Relaxed structures: P63/mmc MoSe2(0001) on R-3m NaInSe2(11-20)

10 cells of MoSe2(0001) on 2 of NaInSe2(11-20), with [11-20] along [1-100]; the film is strained by +4.6% and −4.2% in the plane and +0.5% along its normal. The learned potential PET-MAD placed the film on the substrate, for up to three pairs of terminations. DFT then relaxed up to 6 Å on each side of the interface, with the rest of the substrate held and the rest of the film rigid, and the same atoms of each slab alone.

The interface (24 In, 40 Mo, 24 Na and 128 Se atoms), relaxed in r2SCAN+rVV10:
216
Lattice="6.8927 0 0 -2.2976 13.7948 0 0 0 64" pbc="T T F"
Se 5.955 2.05 7.777
Se 3.225 4.854 7.777
Se 1.36 8.947 7.777
Se -1.37 11.752 7.777
Na 5.742 6.892 7.94
Na 1.147 13.789 7.94
In 1.146 3.45 8.367
In 3.443 10.347 8.367
Na 6.887 0.001 9.743
In 4.591 3.451 9.681
Na 2.292 6.898 9.743
In -0.005 10.348 9.681
Se 2.418 1.77 9.966
Se -0.123 5.122 9.971
Se 4.716 8.667 9.966
Se 2.174 12.02 9.971
Se 5.793 1.961 11.863
Se 3.397 4.933 11.862
Se 1.198 8.859 11.863
Se -1.199 11.83 11.862
Na 3.444 -0.001 12.015
In 1.147 3.45 11.975
Na 5.742 6.896 12.015
In 3.444 10.347 11.975
Na 0 0 13.898
Se 2.298 1.903 13.898
In 4.595 3.449 13.898
Se 0 4.995 13.898
Na 2.298 6.897 13.898
Se 4.595 8.8 13.898
In 0 10.346 13.898
Se 2.298 11.892 13.898
Na 3.446 0 15.888
Se 5.744 1.903 15.888
In 1.149 3.449 15.888
Se 3.446 4.995 15.888
Na -1.149 6.897 15.888
Se 1.149 8.8 15.888
In 3.446 10.346 15.888
Se -1.149 11.892 15.888
Na 0 0 17.877
Se 2.298 1.903 17.877
In 4.595 3.449 17.877
Se 0 4.995 17.877
Na 2.298 6.897 17.877
Se 4.595 8.8 17.877
In 0 10.346 17.877
Se 2.298 11.892 17.877
Na 3.446 0 19.867
Se 5.744 1.903 19.867
In 1.149 3.449 19.867
Se 3.446 4.995 19.867
Na -1.149 6.897 19.867
Se 1.149 8.8 19.867
In 3.446 10.346 19.867
Se -1.149 11.892 19.867
Na 0 0 21.857
Se 2.298 1.903 21.857
In 4.595 3.449 21.857
Se 0 4.995 21.857
Na 2.298 6.897 21.857
Se 4.595 8.8 21.857
In 0 10.346 21.857
Se 2.298 11.892 21.857
Na 3.446 0 23.847
Se 5.744 1.903 23.847
In 1.149 3.449 23.847
Se 3.446 4.995 23.847
Na -1.149 6.897 23.847
Se 1.149 8.8 23.847
In 3.446 10.346 23.847
Se -1.149 11.892 23.847
Na 0 0.003 25.737
Na 2.293 6.893 25.736
In 4.608 3.456 25.786
In -0.011 10.341 25.783
Se 2.364 1.949 25.884
Se -0.027 4.935 25.863
Se 4.626 8.855 25.86
Se 2.236 11.845 25.879
Se 5.896 1.754 27.816
Se 3.361 5.143 27.782
Se 1.24 8.651 27.784
Se -1.294 12.044 27.806
Na -1.147 6.9 27.949
Na 3.433 0.008 28.009
In 1.198 3.43 28.007
In 3.409 10.356 27.989
In 4.649 3.475 29.378
In -0.046 10.328 29.366
Se -0.141 4.89 29.864
Se 4.746 8.92 29.868
Se 2.041 11.725 29.928
Se 2.571 2.075 29.957
Na 2.303 6.895 29.996
Na 4.481 13.735 30.026
Se 0.811 1.312 33.061
Se 4.279 1.32 33.063
Se 2.431 4.09 33.051
Se 5.858 4.068 33.069
Se 4.037 6.842 33.05
Se 0.603 6.853 33.056
Se -1.22 9.609 33.086
Se 2.209 9.592 33.053
Se 0.359 12.358 33.062
Se 3.83 12.362 33.07
Mo 2.577 0.432 34.71
Mo 6.016 0.433 34.732
Mo 0.732 3.193 34.7
Mo 4.168 3.19 34.721
Mo 2.343 5.949 34.715
Mo 5.793 5.947 34.699
Mo 0.516 8.711 34.729
Mo 3.962 8.712 34.711
Mo -1.323 11.469 34.736
Mo 2.12 11.464 34.702
Se 0.829 1.329 36.363
Se 4.264 1.324 36.375
Se 2.421 4.083 36.367
Se 5.877 4.082 36.36
Se 0.593 6.833 36.364
Se 4.049 6.837 36.356
Se -1.237 9.595 36.381
Se 2.218 9.601 36.367
Se 0.381 12.36 36.368
Se 3.808 12.354 36.373
Se 2.556 0.496 39.528
Se 6.003 0.496 39.528
Se 0.718 3.255 39.528
Se 4.165 3.255 39.528
Se 2.327 6.014 39.528
Se 5.773 6.014 39.528
Se 0.489 8.773 39.528
Se 3.935 8.773 39.528
Se -1.349 11.532 39.528
Se 2.097 11.532 39.528
Mo 0.808 1.388 41.187
Mo 4.254 1.388 41.187
Mo 2.416 4.147 41.187
Mo 5.863 4.147 41.187
Mo 0.578 6.906 41.187
Mo 4.025 6.906 41.187
Mo -1.26 9.665 41.187
Mo 2.187 9.665 41.187
Mo 0.349 12.424 41.187
Mo 3.795 12.424 41.187
Se 2.557 0.496 42.845
Se 6.003 0.496 42.845
Se 0.719 3.255 42.845
Se 4.165 3.255 42.845
Se 2.327 6.014 42.845
Se 5.773 6.014 42.845
Se 0.489 8.773 42.845
Se 3.935 8.773 42.845
Se -1.349 11.532 42.845
Se 2.097 11.532 42.845
Se 0.814 1.403 46.127
Se 4.261 1.403 46.127
Se 2.423 4.162 46.127
Se 5.869 4.162 46.127
Se 0.584 6.921 46.127
Se 4.031 6.921 46.127
Se -1.254 9.68 46.127
Se 2.193 9.68 46.127
Se 0.355 12.439 46.127
Se 3.801 12.439 46.127
Mo 2.562 0.511 47.785
Mo 6.009 0.511 47.785
Mo 0.724 3.27 47.785
Mo 4.171 3.27 47.785
Mo 2.332 6.029 47.785
Mo 5.779 6.029 47.785
Mo 0.495 8.788 47.785
Mo 3.941 8.788 47.785
Mo -1.344 11.547 47.785
Mo 2.103 11.547 47.785
Se 0.814 1.403 49.443
Se 4.26 1.403 49.443
Se 2.422 4.162 49.443
Se 5.868 4.162 49.443
Se 0.584 6.921 49.443
Se 4.03 6.921 49.443
Se -1.254 9.68 49.443
Se 2.192 9.68 49.443
Se 0.354 12.439 49.443
Se 3.801 12.439 49.443
Se 2.531 0.481 52.764
Se 5.977 0.481 52.764
Se 0.693 3.24 52.764
Se 4.139 3.24 52.764
Se 2.301 5.999 52.764
Se 5.747 5.999 52.764
Se 0.463 8.758 52.764
Se 3.909 8.758 52.764
Se -1.375 11.517 52.764
Se 2.071 11.517 52.764
Mo 0.784 1.372 54.413
Mo 4.231 1.372 54.413
Mo 2.393 4.131 54.413
Mo 5.839 4.131 54.413
Mo 0.555 6.89 54.413
Mo 4.001 6.89 54.413
Mo -1.283 9.649 54.413
Mo 2.163 9.649 54.413
Mo 0.325 12.408 54.413
Mo 3.771 12.408 54.413
Se 2.534 0.482 56.066
Se 5.981 0.482 56.066
Se 0.696 3.241 56.066
Se 4.143 3.241 56.066
Se 2.304 6 56.066
Se 5.751 6 56.066
Se 0.466 8.759 56.066
Se 3.913 8.759 56.066
Se -1.372 11.518 56.066
Se 2.075 11.518 56.066

The strained slab of P63/mmc MoSe2(0001) alone (40 Mo and 80 Se atoms), relaxed in r2SCAN+rVV10:
120
Lattice="6.8927 0 0 -2.2976 13.7948 0 0 0 38.4" pbc="T T F"
Se 0.802 1.318 7.654
Se 4.248 1.318 7.654
Se 2.41 4.077 7.654
Se 5.857 4.077 7.654
Se 0.572 6.836 7.654
Se 4.019 6.836 7.654
Se -1.266 9.595 7.654
Se 2.18 9.595 7.654
Se 0.342 12.354 7.654
Se 3.789 12.354 7.654
Mo 2.551 0.427 9.306
Mo 5.998 0.427 9.306
Mo 0.713 3.186 9.306
Mo 4.16 3.186 9.306
Mo 2.322 5.945 9.306
Mo 5.768 5.945 9.306
Mo 0.484 8.704 9.306
Mo 3.93 8.704 9.305
Mo -1.354 11.463 9.306
Mo 2.092 11.463 9.306
Se 0.802 1.317 10.959
Se 4.248 1.317 10.959
Se 2.41 4.076 10.959
Se 5.857 4.076 10.959
Se 0.572 6.835 10.959
Se 4.019 6.835 10.959
Se -1.266 9.594 10.959
Se 2.18 9.594 10.959
Se 0.343 12.353 10.959
Se 3.789 12.353 10.959
Se 2.516 0.404 14.242
Se 5.963 0.404 14.242
Se 0.678 3.163 14.242
Se 4.124 3.163 14.242
Se 2.286 5.922 14.242
Se 5.733 5.922 14.242
Se 0.448 8.681 14.242
Se 3.895 8.681 14.242
Se -1.39 11.44 14.242
Se 2.057 11.44 14.242
Mo 0.768 1.296 15.9
Mo 4.214 1.296 15.9
Mo 2.376 4.055 15.9
Mo 5.822 4.055 15.9
Mo 0.538 6.814 15.9
Mo 3.984 6.814 15.9
Mo -1.3 9.573 15.9
Mo 2.146 9.573 15.9
Mo 0.308 12.332 15.9
Mo 3.755 12.332 15.9
Se 2.516 0.404 17.559
Se 5.963 0.404 17.559
Se 0.678 3.163 17.559
Se 4.125 3.163 17.559
Se 2.287 5.922 17.559
Se 5.733 5.922 17.559
Se 0.448 8.681 17.559
Se 3.895 8.681 17.559
Se -1.39 11.44 17.559
Se 2.057 11.44 17.559
Se 0.774 1.31 20.841
Se 4.22 1.31 20.841
Se 2.382 4.069 20.841
Se 5.828 4.069 20.841
Se 0.544 6.828 20.841
Se 3.99 6.828 20.841
Se -1.294 9.587 20.841
Se 2.152 9.587 20.841
Se 0.314 12.346 20.841
Se 3.761 12.346 20.841
Mo 2.522 0.419 22.499
Mo 5.968 0.419 22.499
Mo 0.684 3.178 22.499
Mo 4.13 3.178 22.499
Mo 2.292 5.937 22.499
Mo 5.739 5.937 22.499
Mo 0.454 8.696 22.499
Mo 3.9 8.696 22.499
Mo -1.384 11.455 22.499
Mo 2.062 11.455 22.499
Se 0.773 1.31 24.157
Se 4.22 1.31 24.157
Se 2.382 4.069 24.157
Se 5.828 4.069 24.157
Se 0.544 6.828 24.157
Se 3.99 6.828 24.157
Se -1.294 9.587 24.157
Se 2.152 9.587 24.157
Se 0.314 12.346 24.157
Se 3.76 12.346 24.157
Se 2.49 0.389 27.478
Se 5.937 0.389 27.478
Se 0.652 3.148 27.478
Se 4.099 3.148 27.478
Se 2.261 5.907 27.478
Se 5.707 5.907 27.478
Se 0.422 8.666 27.478
Se 3.869 8.666 27.478
Se -1.416 11.425 27.478
Se 2.031 11.425 27.478
Mo 0.744 1.28 29.126
Mo 4.19 1.28 29.126
Mo 2.352 4.039 29.126
Mo 5.799 4.039 29.126
Mo 0.514 6.798 29.126
Mo 3.961 6.798 29.126
Mo -1.324 9.557 29.126
Mo 2.123 9.557 29.126
Mo 0.285 12.315 29.126
Mo 3.731 12.315 29.126
Se 2.494 0.39 30.779
Se 5.94 0.39 30.779
Se 0.656 3.149 30.779
Se 4.102 3.149 30.779
Se 2.264 5.908 30.779
Se 5.71 5.908 30.779
Se 0.426 8.666 30.779
Se 3.873 8.666 30.779
Se -1.412 11.425 30.779
Se 2.034 11.425 30.779
